Relaxed crystal structures

La2Th3O9 (P-3m1), relaxed in PBE:
{"group": "P-3m1", "cell": {"a": 3.961, "c": 15.904}, "sites": [["La", "2d", "1/3", "2/3", 0.0958], ["Th", "2d", "1/3", "2/3", 0.7041], ["Th", "1b", 0, 0, 0.5], ["O", "1a", 0, 0, 0], ["O", "2d", "1/3", "2/3", 0.8607], ["O", "2d", "1/3", "2/3", 0.2466], ["O", "2c", 0, 0, 0.3471], ["O", "2d", "1/3", "2/3", 0.5513]]}

LaSc2O4 (Cmcm), relaxed in PBE:
{"group": "Cmcm", "cell": {"a": 3.236, "b": 10.516, "c": 10.63}, "sites": [["La", "4c", 0, 0.3832, 0.25], ["Sc", "8f", 0, 0.1314, 0.0665], ["O", "4c", 0, 0.0565, 0.25], ["O", "4b", 0, 0.5, 0], ["O", "8f", 0, 0.2319, 0.6077]]}

LaY3O6 (R3), relaxed in PBE:
{"group": "R3", "cell": {"a": 5.912, "c": 15.296}, "sites": [["La", "3a", 0, 0, 0.361], ["Y", "3a", 0, 0, 0.1386], ["Y", "3a", 0, 0, 0.6341], ["Y", "3a", 0, 0, 0.8503], ["O", "9b", 0.2962, -0.0076, 0.2393], ["O", "9b", 0.7027, -0.028, 0.742]]}
